Relaxed point defects in Mn4Ni15Ga (P4/mmm)

Each is one defect in a periodic cell, named by the atoms that it adds and removes. Nearby atoms may have rearranged, and its site needn't be the most stable one. Unless it was free, the lattice is the bulk crystal's, which may come from another functional.

One interstitial H atom (Ga4HMn16Ni60, net moment 92.4 μB), relaxed in r2SCAN with the lattice free:
81
Lattice="7.1086 0 0 7.1086 7.1086 0 -17.7714 -17.7714 17.6923" pbc="T T T"
Ni 1.775 -0.03 1.744
Ni 5.329 -0.008 1.745
H 1.775 1.773 1.732
Ni 3.578 1.773 1.744
Ni 7.081 1.773 1.744
Ni 5.329 3.553 1.745
Ni 8.883 3.576 1.744
Ni 7.103 5.327 1.745
Ni 10.664 5.327 1.745
Mn -3.546 -3.548 3.534
Mn -0.013 -3.548 3.534
Ni -1.779 -1.782 3.516
Ni 1.775 -1.782 3.516
Mn -0.013 -0.015 3.534
Mn 3.563 -0.015 3.534
Ni 1.775 1.773 3.54
Ni 5.329 1.773 3.516
Ni -1.779 -3.558 5.303
Ni 1.775 -3.557 5.298
Ni -0.003 -1.782 5.303
Ni 3.552 -1.782 5.303
Ni 1.775 -0.006 5.298
Ni 5.329 -0.005 5.303
Ni 3.553 1.773 5.298
Ni 7.105 1.773 5.298
Ni -5.334 -5.336 7.069
Ni -1.779 -5.336 7.07
Mn -3.557 -3.56 7.074
Mn -0.001 -3.56 7.074
Ni -1.779 -1.782 7.071
Ni 1.775 -1.782 7.07
Mn -0.001 -0.004 7.074
Mn 3.551 -0.004 7.074
Ni -5.334 -7.113 8.842
Ni -1.779 -7.113 8.842
Ni -3.557 -5.336 8.842
Ni -0.002 -5.336 8.842
Ni -1.779 -3.559 8.842
Ni 1.775 -3.559 8.842
Ni -0.002 -1.782 8.842
Ni 3.552 -1.782 8.842
Ni -8.888 -8.89 10.613
Ni -5.334 -8.89 10.614
Mn -7.111 -7.113 10.611
Mn -3.556 -7.113 10.611
Ni -5.334 -5.336 10.615
Ni -1.779 -5.336 10.614
Mn -3.556 -3.559 10.611
Mn -0.002 -3.559 10.611
Ni -8.888 -10.667 12.384
Ni -5.334 -10.667 12.384
Ni -7.111 -8.89 12.384
Ni -3.556 -8.89 12.384
Ni -5.334 -7.113 12.384
Ni -1.779 -7.113 12.384
Ni -3.556 -5.336 12.384
Ni -0.003 -5.336 12.384
Ni -12.442 -12.444 14.161
Ni -8.888 -12.444 14.163
Mn -10.665 -10.667 14.152
Mn -7.111 -10.667 14.152
Ni -8.888 -8.89 14.163
Ni -5.334 -8.89 14.163
Mn -7.111 -7.113 14.152
Mn -3.556 -7.113 14.152
Ni -12.442 -14.221 15.922
Ni -8.888 -14.219 15.922
Ni -10.666 -12.444 15.922
Ni -7.11 -12.444 15.922
Ni -8.888 -10.67 15.922
Ni -5.334 -10.668 15.922
Ni -7.108 -8.89 15.922
Ni -3.559 -8.89 15.922
Ni -15.997 -15.999 17.647
Ni -12.442 -15.999 17.675
Ga -14.213 -14.216 17.674
Ga -10.671 -14.216 17.674
Ni -12.442 -12.444 17.677
Ni -8.888 -12.444 17.675
Ga -10.671 -10.673 17.674
Ga -7.105 -10.673 17.674

One interstitial C atom (CGa5Mn20Ni75, net moment 114.1 μB), relaxed in r2SCAN with the lattice free:
101
Lattice="7.118 -3.559 0 10.6771 3.559 0 21.3541 7.118 17.717" pbc="T T T"
Ni 7.113 -1.789 1.733
Ni 10.67 -1.789 1.733
Ni 5.332 -0.01 1.732
Ni 8.891 -0.011 1.733
Ni 12.449 -0.009 1.731
Ni 16.01 -0.01 1.731
Ni 7.111 1.769 1.731
Ni 10.671 1.77 1.732
Ni 14.23 1.771 1.731
Ni 12.45 3.55 1.733
Mn 7.112 -0.008 3.497
Mn 10.672 -0.01 3.497
Mn 14.23 -0.01 3.488
Ni 5.33 1.771 3.49
Ni 8.89 1.768 3.49
Ni 12.452 1.772 3.49
Ni 16.011 1.768 3.49
Ni 19.568 1.77 3.494
Mn 10.669 3.549 3.497
Mn 14.23 3.548 3.497
Ni 12.458 -0.004 5.264
Ni 16.001 -0.016 5.264
Ni 7.106 1.778 5.264
Ni 10.671 1.77 5.257
Ni 14.236 1.762 5.264
Ni 17.783 1.767 5.264
Ni 21.354 1.773 5.264
Ni 12.453 3.543 5.264
Ni 16.009 3.549 5.257
Ni 19.565 3.555 5.264
Ni 12.463 1.768 7.047
Ni 16.007 1.757 7.047
Ni 19.568 1.77 6.991
Ni 23.129 1.783 7.047
Mn 10.643 3.512 7.025
Mn 14.267 3.521 7.025
Mn 17.751 3.577 7.025
Mn 21.376 3.587 7.025
Ni 19.555 5.331 7.047
Mn 14.23 -0.01 7.051
Ni 17.717 1.766 8.845
C 19.568 1.77 8.845
Ni 21.419 1.774 8.845
Ni 12.454 3.478 8.845
Ni 16.009 3.549 8.845
Ni 26.674 3.537 8.845
Ni 19.564 3.621 8.845
Ni 23.14 3.561 8.845
Ni 17.777 5.341 8.845
Ni 21.348 5.329 8.845
Ni 24.919 5.316 8.845
Ni 23.129 1.783 10.642
Mn 24.907 3.549 10.638
Ni 19.555 5.331 10.642
Ni 23.14 5.327 10.642
Ni 26.684 5.316 10.642
Ni 19.568 1.77 10.699
Mn 17.751 3.577 10.664
Mn 21.376 3.587 10.664
Mn 21.32 7.071 10.664
Mn 24.944 7.08 10.664
Ni 26.678 3.543 12.425
Ni 19.565 3.555 12.425
Ni 23.135 3.555 12.425
Ni 17.783 5.337 12.425
Ni 21.348 5.329 12.432
Ni 24.913 5.321 12.425
Ni 28.46 5.326 12.425
Ni 32.031 5.332 12.425
Ni 23.13 7.102 12.425
Ni 26.686 7.108 12.432
Mn 24.907 3.549 14.201
Ni 19.567 5.327 14.2
Ni 23.129 5.331 14.2
Ni 26.688 5.327 14.2
Ni 30.245 5.329 14.195
Mn 21.346 7.108 14.192
Mn 24.907 7.107 14.192
Mn 28.466 7.11 14.192
Mn 32.026 7.108 14.192
Ni 26.684 8.889 14.2
Ni 26.687 3.549 15.958
Ni 24.907 5.33 15.958
Ni 28.467 5.329 15.956
Ni 32.024 5.329 15.956
Ni 23.127 7.109 15.956
Ni 26.686 7.108 15.957
Ni 30.245 7.107 15.956
Ni 33.803 7.109 15.958
Ni 28.465 8.887 15.958
Ni 32.025 8.888 15.957
Ni 26.688 5.329 17.703
Ni 30.245 5.329 17.703
Ga 21.349 7.109 17.703
Ga 24.906 7.11 17.703
Ga 28.466 7.107 17.703
Ga 32.024 7.108 17.703
Ga 35.584 7.108 17.703
Ni 26.684 8.887 17.703
Ni 30.246 8.886 17.703
Ni 33.804 8.89 17.703

One interstitial B atom (BGa5Mn20Ni75, net moment 114.1 μB), relaxed in r2SCAN with the lattice free:
101
Lattice="7.1183 -3.5592 0 10.6775 3.5592 0 21.3549 7.1183 17.7224" pbc="T T T"
Ni 7.122 -1.78 1.742
Ni 10.679 -1.781 1.742
Ni 5.341 -0.001 1.74
Ni 8.901 -0.002 1.742
Ni 12.459 -0.001 1.739
Ni 16.019 -0.001 1.739
Ni 7.121 1.778 1.739
Ni 10.68 1.779 1.74
Ni 14.239 1.779 1.739
Ni 12.459 3.559 1.742
Mn 7.119 0.001 3.505
Mn 10.682 0.001 3.505
Mn 14.239 -0.001 3.501
Ni 5.342 1.779 3.497
Ni 8.9 1.779 3.497
Ni 12.46 1.778 3.497
Ni 16.018 1.778 3.497
Ni 19.578 1.779 3.503
Mn 10.677 3.557 3.505
Mn 14.241 3.556 3.505
Ni 12.464 0.002 5.274
Ni 16.014 -0.004 5.274
Ni 7.118 1.784 5.274
Ni 10.68 1.779 5.272
Ni 14.242 1.774 5.274
Ni 17.786 1.777 5.267
Ni 21.369 1.781 5.267
Ni 12.461 3.546 5.267
Ni 16.019 3.558 5.272
Ni 19.576 3.57 5.267
Ni 19.578 1.779 6.954
Mn 10.664 3.536 7.047
Mn 14.261 3.543 7.047
Mn 17.776 3.574 7.047
Mn 21.373 3.581 7.047
Mn 14.239 -0.001 7.057
Ni 12.469 1.769 7.052
Ni 16.009 1.769 7.052
Ni 23.147 1.788 7.052
Ni 19.568 5.348 7.052
Ni 17.681 1.771 8.856
B 19.578 1.779 8.856
Ni 21.474 1.787 8.856
Ni 12.467 3.442 8.856
Ni 26.679 3.538 8.856
Ni 16.019 3.558 8.856
Ni 23.154 3.579 8.856
Ni 19.57 3.675 8.856
Ni 21.357 5.338 8.856
Ni 24.937 5.32 8.856
Ni 17.778 5.355 8.856
Ni 23.147 1.788 10.66
Mn 17.776 3.574 10.665
Mn 21.373 3.581 10.665
Mn 24.916 3.558 10.655
Ni 19.568 5.348 10.66
Ni 23.147 5.328 10.66
Ni 26.686 5.328 10.66
Mn 21.342 7.095 10.665
Mn 24.939 7.102 10.665
Ni 19.578 1.779 10.758
Ni 19.576 3.57 12.445
Ni 23.142 3.561 12.438
Ni 26.691 3.556 12.438
Ni 17.795 5.343 12.438
Ni 21.357 5.338 12.44
Ni 24.919 5.333 12.438
Ni 28.464 5.336 12.445
Ni 32.047 5.34 12.445
Ni 23.139 7.105 12.445
Ni 26.696 7.117 12.44
Mn 24.916 3.558 14.211
Ni 19.577 5.338 14.215
Ni 23.138 5.337 14.215
Ni 26.696 5.337 14.215
Ni 30.255 5.338 14.209
Mn 21.355 7.116 14.207
Mn 24.918 7.115 14.207
Mn 28.474 7.12 14.207
Mn 32.037 7.119 14.207
Ni 26.696 8.898 14.215
Ni 26.697 3.559 15.973
Ni 24.916 5.338 15.973
Ni 28.477 5.338 15.97
Ni 32.034 5.338 15.97
Ni 23.137 7.118 15.97
Ni 26.696 7.117 15.972
Ni 30.256 7.116 15.97
Ni 33.814 7.117 15.973
Ni 28.476 8.896 15.973
Ni 32.035 8.897 15.972
Ni 26.697 5.339 17.717
Ni 30.255 5.338 17.717
Ga 21.358 7.119 17.717
Ga 24.915 7.119 17.717
Ga 28.477 7.116 17.717
Ga 32.034 7.116 17.717
Ga 35.594 7.117 17.717
Ni 26.695 8.896 17.717
Ni 30.256 8.896 17.717
Ni 33.813 8.898 17.717

One interstitial N atom (Ga5Mn20NNi75, net moment 113.9 μB), relaxed in r2SCAN with the lattice free:
101
Lattice="7.1151 -3.5575 0 10.6726 3.5575 0 21.3453 7.1151 17.7208" pbc="T T T"
Ni 7.118 -1.781 1.737
Ni 10.674 -1.779 1.733
Ni 5.339 -0.001 1.733
Ni 8.896 0 1.734
Ni 12.454 0.001 1.733
Ni 16.013 0 1.737
Ni 7.119 1.778 1.733
Ni 10.675 1.78 1.737
Ni 14.233 1.778 1.734
Ni 12.452 3.557 1.737
Mn 7.116 0.002 3.495
Mn 10.676 -0.003 3.495
Mn 14.23 -0.002 3.495
Ni 5.339 1.778 3.49
Ni 8.896 1.778 3.493
Ni 12.455 1.778 3.493
Ni 16.011 1.779 3.493
Ni 19.569 1.779 3.493
Mn 10.675 3.557 3.511
Mn 14.235 3.558 3.495
Ni 12.457 -0.005 5.267
Ni 15.999 -0.002 5.267
Ni 7.113 1.775 5.267
Ni 10.677 1.766 5.267
Ni 14.233 1.778 5.266
Ni 17.789 1.79 5.267
Ni 21.353 1.781 5.267
Ni 12.466 3.559 5.267
Ni 16.008 3.562 5.267
Ni 19.569 3.557 5.266
Mn 10.675 3.557 6.944
Mn 14.223 -0.009 7.043
Ni 12.476 1.76 7.038
Ni 15.99 1.797 7.038
Ni 19.587 1.8 7.038
Mn 21.357 3.548 7.043
Mn 14.242 3.566 7.043
Mn 17.781 3.567 7.043
Ni 19.551 5.314 7.038
Ni 16.011 5.336 7.057
Ni 14.233 1.778 8.849
Ni 21.352 1.775 8.849
Ni 17.79 1.85 8.849
N 10.675 3.557 8.849
Ni 12.526 3.557 8.849
Ni 16.015 3.562 8.849
Ni 19.569 3.557 8.849
Ni 23.123 3.553 8.849
Ni 26.612 3.557 8.849
Ni 17.786 5.339 8.849
Ni 21.348 5.264 8.849
Ni 16.011 5.336 10.641
Ni 19.587 1.8 10.66
Mn 21.357 3.548 10.654
Mn 24.896 3.548 10.654
Mn 17.781 3.566 10.654
Ni 19.551 5.314 10.66
Ni 23.148 5.318 10.66
Ni 26.662 5.354 10.66
Mn 24.915 7.124 10.654
Mn 21.348 7.115 10.754
Ni 19.569 3.557 12.432
Ni 23.13 3.552 12.431
Ni 26.672 3.555 12.431
Ni 17.785 5.333 12.431
Ni 21.35 5.324 12.431
Ni 24.905 5.336 12.432
Ni 28.461 5.348 12.431
Ni 32.025 5.339 12.431
Ni 23.139 7.116 12.431
Ni 26.681 7.12 12.431
Mn 24.903 3.556 14.202
Ni 19.569 5.335 14.205
Ni 23.127 5.336 14.205
Ni 26.683 5.336 14.205
Ni 30.242 5.337 14.205
Mn 21.348 7.115 14.186
Mn 24.908 7.116 14.202
Mn 28.462 7.117 14.202
Mn 32.022 7.112 14.202
Ni 26.684 8.893 14.208
Ni 26.686 3.557 15.961
Ni 24.905 5.336 15.964
Ni 28.463 5.334 15.961
Ni 32.019 5.336 15.965
Ni 23.125 7.115 15.961
Ni 26.684 7.114 15.965
Ni 30.242 7.115 15.964
Ni 33.799 7.116 15.965
Ni 28.464 8.893 15.965
Ni 32.02 8.895 15.961
Ni 26.685 5.334 17.709
Ni 30.24 5.335 17.709
Ga 21.348 7.115 17.709
Ga 24.904 7.114 17.709
Ga 28.463 7.113 17.709
Ga 32.02 7.116 17.709
Ga 35.579 7.115 17.709
Ni 26.684 8.893 17.709
Ni 30.243 8.895 17.709
Ni 33.798 8.895 17.709

One interstitial He atom (Ga5HeMn20Ni75, net moment 115.4 μB), relaxed in r2SCAN with the lattice free:
101
Lattice="-3.5642 -7.1134 0 10.6921 3.5569 0 21.3842 7.1138 17.7012" pbc="T T T"
Ni 0.003 -5.332 1.736
Ni 1.782 -3.558 1.738
Ni 5.341 -3.558 1.735
Ni 3.566 -1.78 1.736
Ni 7.126 -1.777 1.736
Ni 1.782 0 1.74
Ni 5.351 0.001 1.735
Ni 8.91 0.001 1.738
Ni 7.128 1.779 1.739
Ni 10.689 1.775 1.736
Ni 1.786 -5.33 3.502
Mn 3.565 -3.558 3.505
Mn 7.102 -3.559 3.49
Ni 5.346 -1.778 3.5
Ni 8.909 -1.766 3.49
Mn 3.59 0.003 3.49
Mn 7.127 0.001 3.505
Mn 10.692 0 3.51
Ni 8.906 1.774 3.502
Ni 12.476 1.767 3.49
Ni 12.474 3.557 5.117
Ni 5.335 -3.562 5.272
Ni 7.123 -1.778 5.288
Ni 10.696 -1.772 5.288
Ni 5.357 0.006 5.272
Ni 8.903 0 5.283
Ni 12.482 0.001 5.283
Ni 7.128 1.779 5.286
Ni 10.688 1.772 5.288
Ni 14.261 1.779 5.288
He 12.474 3.557 6.832
Mn 6.971 -3.572 7.105
Ni 8.9 -1.655 7.103
Ni 12.493 -1.747 7.079
Mn 10.692 0 7.08
Mn 14.288 -0.008 7.08
Ni 8.891 1.748 7.079
Ni 12.484 1.655 7.103
Ni 16.038 1.779 7.08
Mn 14.413 3.573 7.105
Mn 17.788 3.566 7.08
Ni 10.695 -1.773 8.872
Ni 12.481 -0.006 8.878
Ni 16.02 -0.005 8.893
Ni 10.689 1.774 8.872
Ni 14.259 1.78 8.873
Ni 17.817 1.777 8.873
Ni 16.056 3.563 8.893
Ni 19.595 3.563 8.878
Ni 17.82 5.335 8.874
Ni 12.474 3.557 8.956
Ni 12.474 1.773 10.65
Ni 19.602 1.785 10.65
Mn 21.384 3.557 10.649
Ni 12.477 -1.775 10.651
Mn 14.253 0 10.656
Mn 17.807 -0.001 10.652
Ni 16.038 1.779 10.651
Mn 14.269 3.559 10.652
Mn 17.823 3.558 10.656
Ni 19.6 5.332 10.651
Ni 16.037 0 12.421
Ni 14.255 1.78 12.42
Ni 17.821 1.778 12.42
Ni 21.385 1.779 12.419
Ni 16.04 3.557 12.421
Ni 19.603 3.557 12.422
Ni 23.165 3.558 12.422
Ni 17.82 5.335 12.422
Ni 21.384 5.335 12.419
Ni 23.166 7.114 12.414
Ni 16.038 1.779 14.193
Ni 19.603 1.778 14.192
Mn 17.821 3.556 14.185
Mn 21.384 3.557 14.186
Mn 24.948 3.558 14.185
Ni 19.603 5.336 14.194
Ni 23.166 5.336 14.192
Mn 21.385 7.114 14.184
Mn 24.947 7.114 14.184
Ni 26.73 8.892 14.194
Ni 17.821 1.778 15.95
Ni 19.602 3.556 15.949
Ni 23.166 3.558 15.949
Ni 26.73 3.558 15.949
Ni 24.947 5.337 15.95
Ni 26.73 7.114 15.949
Ni 28.512 8.892 15.948
Ni 21.384 1.778 15.95
Ni 21.385 5.336 15.95
Ni 23.166 7.114 15.95
Ni 19.602 1.778 17.697
Ga 21.384 3.557 17.692
Ga 24.947 3.557 17.691
Ni 23.166 5.336 17.697
Ni 26.73 5.336 17.693
Ga 21.384 7.113 17.695
Ga 24.948 7.115 17.695
Ga 28.514 7.115 17.691
Ni 26.731 8.892 17.693
Ni 30.293 8.893 17.693

One interstitial F atom (FGa5Mn20Ni75, net moment 115.9 μB), relaxed in r2SCAN with the lattice free:
101
Lattice="-3.5629 -7.1316 -0.0064 10.6978 3.5613 0.0086 21.4063 7.1333 17.7762" pbc="T T T"
Ni 0 -5.341 1.705
Ni 1.782 -3.588 1.697
Ni 5.35 -3.583 1.709
Ni 3.556 -1.802 1.686
Ni 7.133 -1.788 1.724
Ni 1.78 -0.008 1.72
Ni 5.352 0.004 1.691
Ni 8.916 -0.004 1.721
Ni 7.131 1.784 1.702
Ni 10.698 1.759 1.724
Ni 5.305 -1.791 3.413
Mn 3.603 0.012 3.434
Ni 12.504 1.71 3.439
Ni 1.778 -5.328 3.479
Mn 3.582 -3.6 3.486
Ni 8.907 -1.785 3.48
Mn 7.118 0.05 3.457
Mn 10.688 -0.014 3.513
Ni 8.917 1.768 3.495
Mn 10.687 3.531 3.483
Ni 6.854 -1.619 5.127
Ni 12.674 3.297 5.137
Ni 5.349 -3.624 5.293
Ni 10.708 -1.749 5.311
Ni 8.898 0.021 5.306
Ni 12.51 0.006 5.298
Ni 14.362 1.715 5.292
Ni 7.116 1.77 5.303
Ni 10.704 1.753 5.292
Ni 15.975 3.639 5.297
F 8.124 -2.58 6.116
Ni 12.477 -1.76 7.117
Mn 14.286 -0.024 7.119
Mn 10.767 0.073 7.119
Ni 8.879 1.726 7.125
Ni 12.538 1.772 7.123
Ni 16.033 1.766 7.13
Mn 14.308 3.561 7.148
Mn 17.781 3.583 7.141
Mn 10.58 3.417 7.245
Ni 9.099 -1.591 7.372
Ni 12.515 0.007 8.93
Ni 14.279 1.777 8.925
Ni 17.826 1.785 8.935
Ni 12.507 3.562 8.932
Ni 16.054 3.567 8.933
Ni 17.824 5.347 8.938
Ni 10.78 -1.756 8.97
Ni 16.02 -0.018 8.954
Ni 10.717 1.757 8.966
Ni 19.627 3.626 8.99
Mn 14.269 0.003 10.716
Mn 17.846 0.003 10.691
Ni 12.501 1.786 10.706
Ni 16.053 1.781 10.705
Ni 19.631 1.785 10.697
Mn 14.281 3.567 10.701
Mn 17.836 3.564 10.709
Mn 21.423 3.565 10.734
Ni 16.073 5.35 10.726
Ni 19.617 5.359 10.733
Ni 16.062 0.007 12.474
Ni 14.277 1.787 12.474
Ni 17.845 1.781 12.467
Ni 21.41 1.776 12.477
Ni 16.058 3.564 12.475
Ni 19.624 3.562 12.476
Ni 23.196 3.564 12.488
Ni 17.844 5.348 12.486
Ni 21.409 5.355 12.477
Ni 23.191 7.133 12.473
Ni 16.061 1.784 14.244
Ni 19.626 1.779 14.242
Mn 17.841 3.562 14.237
Mn 21.407 3.564 14.236
Mn 24.977 3.563 14.245
Ni 19.625 5.348 14.247
Ni 23.191 5.35 14.249
Mn 21.408 7.133 14.24
Mn 24.972 7.128 14.245
Ni 26.754 8.909 14.256
Ni 16.064 -0.002 15.996
Ni 17.844 1.779 15.998
Ni 21.405 1.779 15.998
Ni 19.624 3.561 15.997
Ni 23.188 3.563 15.998
Ni 21.405 5.348 15.998
Ni 24.972 5.346 16.007
Ni 23.187 7.13 16.005
Ni 26.755 7.123 16.008
Ni 28.539 8.907 16.007
Ni 19.624 1.781 17.746
Ga 21.404 3.564 17.736
Ga 24.974 3.56 17.732
Ni 23.18 5.344 17.74
Ni 26.76 5.34 17.747
Ga 24.965 7.129 17.748
Ga 28.545 7.123 17.746
Ni 26.751 8.909 17.737
Ni 30.324 8.906 17.749
Ga 21.408 7.129 17.752

One interstitial Al atom (AlGa5Mn20Ni75, net moment 114.2 μB), relaxed in r2SCAN with the lattice free:
101
Lattice="7.1363 -3.577 0 10.7037 3.5753 0 21.4073 7.1506 17.7917" pbc="T T T"
Ni 7.13 -1.783 1.726
Ni 10.694 -1.784 1.725
Ni 5.341 0.001 1.718
Ni 8.911 0.005 1.725
Ni 12.483 0.004 1.722
Ni 16.053 0.008 1.719
Ni 7.129 1.794 1.716
Ni 10.7 1.795 1.724
Ni 14.263 1.793 1.724
Ni 12.48 3.582 1.73
Mn 7.115 0.009 3.48
Mn 10.699 0.006 3.477
Mn 14.278 0.002 3.48
Mn 17.833 0.006 3.483
Ni 5.347 1.783 3.46
Ni 8.913 1.805 3.46
Ni 12.484 1.788 3.479
Ni 16.046 1.793 3.475
Ni 19.614 1.798 3.485
Mn 14.264 3.579 3.483
Ni 12.494 -0.043 5.207
Ni 7.129 1.795 5.244
Ni 10.689 1.797 5.239
Ni 14.283 1.789 5.242
Ni 17.803 1.793 5.236
Ni 21.421 1.787 5.235
Ni 12.48 3.577 5.247
Ni 19.605 3.644 5.201
Ni 16.067 -0.008 5.268
Ni 16.03 3.589 5.265
Ni 19.595 1.901 6.802
Ni 12.5 1.681 6.852
Mn 14.308 -0.024 7.036
Ni 16.045 1.79 6.995
Ni 23.201 1.824 7.039
Mn 17.789 3.61 7.039
Mn 21.401 3.581 6.999
Mn 10.743 3.54 7.11
Mn 14.221 3.597 7.105
Ni 19.605 5.34 7.051
Al 19.584 1.139 8.882
Ni 14.567 1.697 8.882
Ni 17.497 1.884 8.882
Ni 21.634 1.99 8.882
Ni 19.523 3.538 8.882
Ni 26.794 3.469 8.882
Ni 16.005 3.695 8.882
Ni 23.296 3.685 8.882
Ni 21.23 5.185 8.882
Ni 17.822 5.379 8.882
Ni 23.235 6.171 8.882
Ni 23.201 1.824 10.724
Mn 14.221 3.597 10.658
Mn 17.789 3.61 10.724
Mn 25.011 3.552 10.727
Ni 19.605 5.34 10.713
Mn 21.446 7.115 10.654
Mn 21.401 3.581 10.764
Ni 26.748 5.365 10.769
Ni 23.204 5.256 10.911
Ni 19.595 1.901 10.962
Ni 26.771 3.567 12.496
Ni 17.832 5.37 12.52
Ni 21.392 5.372 12.524
Ni 24.987 5.364 12.522
Ni 28.506 5.369 12.527
Ni 32.125 5.363 12.529
Ni 23.184 7.152 12.517
Ni 26.734 7.164 12.498
Ni 23.198 3.532 12.556
Ni 19.605 3.644 12.563
Mn 24.981 3.578 14.284
Mn 28.537 3.581 14.281
Ni 19.617 5.38 14.303
Ni 23.188 5.363 14.285
Ni 26.75 5.368 14.289
Ni 30.318 5.374 14.279
Mn 24.968 7.154 14.281
Mn 28.522 7.159 14.284
Mn 32.107 7.157 14.287
Ni 26.754 8.934 14.304
Ni 26.756 3.583 16.045
Ni 24.967 5.368 16.04
Ni 28.538 5.368 16.038
Ni 32.101 5.366 16.039
Ni 23.184 7.157 16.034
Ni 26.749 7.152 16.046
Ni 30.319 7.156 16.038
Ni 33.89 7.155 16.041
Ni 28.537 8.944 16.047
Ni 32.107 8.945 16.04
Ga 28.541 3.582 17.778
Ni 26.753 5.368 17.778
Ni 30.32 5.367 17.778
Ni 33.885 5.366 17.778
Ga 24.963 7.156 17.778
Ga 28.537 7.154 17.778
Ga 32.104 7.155 17.778
Ga 35.673 7.157 17.778
Ni 30.324 8.943 17.778
Ni 33.888 8.945 17.778

One interstitial P atom (Ga5Mn20Ni75P, net moment 113.6 μB), relaxed in r2SCAN with the lattice free:
101
Lattice="7.1279 -3.5639 0 10.6918 3.5639 0 21.3836 7.1278 17.82" pbc="T T T"
Ni 8.903 -1.792 0.041
Ga 14.249 -0.01 0.041
Ni 5.281 -1.805 0.086
Ga 3.584 -0.031 0.069
Ga 7.095 0.012 0.069
Ga 10.707 0.017 0.069
Ni 12.48 1.714 0.086
Ni 5.398 1.785 0.086
Ni 8.89 1.831 0.086
Ga 10.664 3.528 0.069
Ni 10.685 -1.793 1.794
Ni 5.339 -0.01 1.821
Ni 8.905 -0.01 1.794
Ni 12.477 -0.023 1.834
Ni 16.021 0.004 1.834
Ni 7.135 1.782 1.834
Ni 10.685 1.772 1.821
Ni 14.236 1.762 1.834
Ni 17.814 1.774 1.794
Ni 12.466 3.555 1.794
Mn 10.683 -0.015 3.573
Mn 14.249 -0.01 3.596
Ni 5.336 1.767 3.57
Ni 8.908 1.769 3.57
Ni 12.462 1.775 3.57
Ni 16.034 1.777 3.57
Ni 19.595 1.772 3.556
Mn 10.688 3.56 3.573
Mn 14.244 3.557 3.573
Mn 17.819 3.551 3.573
Ni 12.46 -0.01 5.34
Ni 16.038 -0.01 5.34
Ni 10.685 1.772 5.34
Ni 14.249 1.779 5.34
Ni 17.817 1.774 5.338
Ni 21.373 1.77 5.338
Ni 12.465 3.558 5.338
Ni 16.031 3.554 5.34
Ni 19.597 3.55 5.338
Ni 17.813 5.329 5.34
Mn 14.249 -0.01 7.091
Ni 12.463 1.776 7.102
Ni 16.035 1.776 7.102
Ni 19.595 1.772 7.113
Mn 21.373 3.548 7.109
Mn 10.689 3.56 7.109
Mn 14.243 3.558 7.109
Mn 17.819 3.55 7.109
Ni 16.028 5.332 7.102
Ni 19.599 5.333 7.102
Ni 14.24 1.768 8.855
Ni 17.82 1.772 8.89
Ni 21.37 1.772 8.89
Ni 19.595 3.547 8.89
Ni 23.164 3.545 8.855
Ni 12.468 3.561 8.89
Ni 16.031 3.554 8.863
Ni 26.718 3.564 8.855
Ni 17.823 5.341 8.855
Ni 21.377 5.336 8.863
Mn 14.27 3.539 10.636
Mn 17.792 3.57 10.636
Mn 21.393 3.575 10.636
Mn 24.941 3.554 10.645
Ni 16.067 5.346 10.613
Ni 23.168 5.3 10.613
Ni 26.687 5.327 10.613
Ni 19.586 5.372 10.613
Mn 21.362 7.097 10.636
Ni 19.595 1.772 10.725
Ni 21.565 1.786 12.349
Ni 19.581 3.743 12.349
Ni 28.317 5.322 12.349
Ni 23.173 6.93 12.349
Ni 26.705 3.522 12.453
Ni 23.177 3.586 12.453
Ni 21.377 5.336 12.452
Ni 24.973 5.318 12.453
Ni 17.781 5.354 12.453
Ni 26.723 7.118 12.452
Ni 30.287 5.336 13.42
Mn 28.536 3.585 14.245
Mn 24.911 7.149 14.245
Mn 28.535 7.087 14.245
Mn 32.038 7.088 14.245
Mn 24.941 3.554 14.261
Ni 23.157 5.311 14.268
Ni 26.698 5.338 14.268
Ni 19.597 5.361 14.268
Ni 26.748 8.898 14.268
P 30.287 5.336 15.424
Ni 26.704 3.535 16.069
Ni 24.961 5.317 16.069
Ni 26.723 7.118 16.07
Ni 33.87 7.138 16.069
Ni 28.485 8.919 16.069
Ni 32.069 8.9 16.07
Ni 28.335 5.327 16.185
Ni 32.239 5.346 16.185
Ni 23.169 6.948 16.185
Ni 30.277 7.288 16.185
